Relaxed structures from a DFT study of the aqueous cleavage of the Al-N bond of Al(OH)2(H2O)-NHAl(OH)2(H2O) (a cluster model of AlN) by H2PO4⁻; 3 further explicit waters

They can include metastable forms and fragments. Learned potentials proposed many of the starting structures.

The reactants' complex (2 Al, 17 H, 1 N, 13 O and 1 P atoms, charge -1, singlet), relaxed in B3LYP-D4 in a continuum of water:
34
pbc="F F F"
O 1.601 0.642 1.099
Al 1.81 0.8 -0.641
O 0.944 2.173 -1.343
O 3.495 0.897 -1.104
N 1.023 -0.768 -1.426
Al -0.823 -1.195 -1.275
O -1.625 -0.18 -0.01
O -1.05 -2.804 -0.612
O -1.501 -0.831 -2.839
O -0.835 -3.188 1.972
P -0.306 -1.908 2.768
O -0.215 -2.281 4.212
O 1.139 -1.638 2.159
O -1.205 -0.718 2.433
O -0.448 1.602 -3.68
O -0.477 1.878 2.54
O -1.401 2.393 -0.029
H 0.979 1.234 1.567
H 1.427 3.007 -1.426
H 4.136 0.366 -0.613
H 1.296 -0.721 1.72
H 1.263 -0.757 -2.424
H -1.472 -0.421 0.983
H -0.655 -3.552 -1.081
H -2.457 -0.906 -2.962
H -0.918 -3.048 0.975
H -1.594 0.838 -0.073
H 1.549 -1.565 -1.047
H 0.064 1.834 -2.872
H -0.868 0.742 -3.446
H -0.426 2.269 3.424
H -0.771 0.938 2.661
H -1.135 2.44 0.916
H -0.543 2.429 -0.528

The products' complex (2 Al, 17 H, 1 N, 13 O and 1 P atoms, charge -1, singlet), relaxed in B3LYP-D4 in a continuum of water:
34
pbc="F F F"
O -0.388 -2.45 -1.084
Al -1.337 -2.309 0.398
O -2.257 -3.719 0.852
O -0.171 -1.902 1.649
N -2.556 -0.824 0.177
Al 0.069 1.175 -1.55
O 0.907 -0.414 -1.876
O 1.02 2.301 -2.492
O -1.623 0.977 -1.933
O 0.093 1.641 2.666
P 0.982 1.453 1.458
O 1.621 -0.029 1.496
O 2.148 2.403 1.339
O 0.088 1.479 0.173
O -2.453 0.826 2.584
O 3.253 -0.411 -0.74
O 3.422 2.323 -1.061
H -0.771 -2.933 -1.829
H -3.043 -3.953 0.341
H -0.494 -1.872 2.56
H 0.394 -1.259 -1.578
H -3.517 -1.132 -0.003
H 1.852 -0.485 -1.514
H -2.29 -0.199 -0.609
H -2.583 -0.234 1.032
H -1.873 0.753 -2.839
H 0.924 -0.764 1.545
H 0.714 3.216 -2.552
H -1.498 1.115 2.622
H -2.575 0.268 3.367
H 2.826 -0.38 0.145
H 3.464 0.542 -0.915
H 3.007 2.411 -0.162
H 2.646 2.386 -1.665

An intermediate (2 Al, 17 H, 1 N, 13 O and 1 P atoms, charge -1, singlet), relaxed in B3LYP-D4 in a continuum of water:
34
pbc="F F F"
O -1.865 -1.694 -0.101
Al -2.083 -0.528 1.229
O -0.849 -0.615 2.475
O -3.731 -0.684 1.791
N -1.715 1.143 0.377
Al -0.198 1.219 -0.828
O -0.02 2.459 -2.067
O 0.787 2.386 0.415
O -1.259 0.058 -2.019
O 1.039 -0.011 -0.501
P 1.701 -1.387 -0.79
O 0.657 -2.486 -0.249
O 2.958 -1.553 0.038
O 1.919 -1.596 -2.276
O 0.147 -0.863 -4.05
O 3.425 -0.212 2.272
O 1.121 1.206 2.686
H -2.481 -2.436 -0.175
H -0.838 -1.36 3.09
H -3.974 -0.255 2.622
H -2.552 1.403 -0.157
H -1.629 1.864 1.1
H -0.465 2.289 -2.907
H 0.941 1.975 1.339
H -0.783 -0.272 -2.839
H -1.571 -0.738 -1.514
H -0.304 -2.2 -0.237
H 0.439 3.28 0.552
H 0.875 -1.147 -3.414
H 0.527 -0.142 -4.574
H 3.249 -0.706 1.417
H 4.161 0.384 2.07
H 1.965 0.701 2.571
H 0.403 0.518 2.654

An intermediate (2 Al, 17 H, 1 N, 13 O and 1 P atoms, charge -1, singlet), relaxed in B3LYP-D4 in a continuum of water:
34
pbc="F F F"
O -1.299 -0.766 -2.679
Al 0.161 -0.039 -3.388
O 0.035 0.369 -5.078
O 1.588 -1.035 -3.069
N 0.515 1.397 -2.188
Al 0.555 0.973 -0.264
O -1.227 0.396 -0.353
O 1.764 -0.423 -0.554
O 1.028 2.583 0.232
O -1.507 -1.172 1.682
P -0.029 -1.227 2.047
O 0.533 0.301 1.608
O 0.267 -1.39 3.516
O 0.79 -2.122 1.12
O 0.056 2.137 3.365
O -0.591 -3.06 -1.141
O -0.628 0.378 5.295
H -2.086 -0.917 -3.219
H -0.757 0.83 -5.386
H 1.579 -1.971 -3.309
H -1.453 -0.059 -1.226
H 1.411 1.833 -2.429
H -1.505 -0.224 0.407
H 1.808 -0.771 -1.507
H -0.173 2.146 -2.321
H 1.155 2.781 1.169
H 0.328 1.023 2.301
H 1.543 -1.203 0.057
H -0.694 2.689 3.095
H -0.268 1.609 4.144
H -0.829 -2.266 -1.665
H -0.136 -2.712 -0.342
H -1.582 0.26 5.417
H -0.351 -0.345 4.663

A reactant or product on its own (8 H, 7 O and 1 P atoms, charge -1, singlet), relaxed in B3LYP-D4 in a continuum of water:
16
pbc="F F F"
O -0.223 0.603 1.715
O 1.233 -1.599 1.046
O 1.288 1.863 -0.171
O -1.984 -0.93 -2.722
P -1.126 -0.531 -1.564
O -1.803 -0.09 -0.286
O -0.153 -1.771 -1.248
O -0.152 0.639 -2.08
H -0.916 0.37 1.03
H -0.69 0.884 2.515
H 0.76 -0.847 1.478
H 1.062 -2.367 1.612
H 0.8 1.561 0.633
H 1.168 2.824 -0.198
H 0.358 -1.707 -0.391
H 0.379 1.098 -1.368

A reactant or product on its own (1 Al, 6 H, 7 O and 1 P atoms, singlet), relaxed in B3LYP-D4 in a continuum of water:
15
pbc="F F F"
O -0.015 0.798 1.89
P -0.305 -0.599 1.459
O 0.659 -1.572 2.257
O -1.787 -1.084 1.747
O -0.145 -0.842 -0.045
Al 0.348 0.173 -1.426
O 1.837 -0.456 -2.029
O -0.86 0.445 -2.628
O 0.641 1.754 -0.463
H 0.541 -2.522 2.08
H -2.071 -1.014 2.676
H 2.168 -0.152 -2.885
H -1.709 0.827 -2.367
H 0.28 2.6 -0.779
H 0.417 1.646 0.514
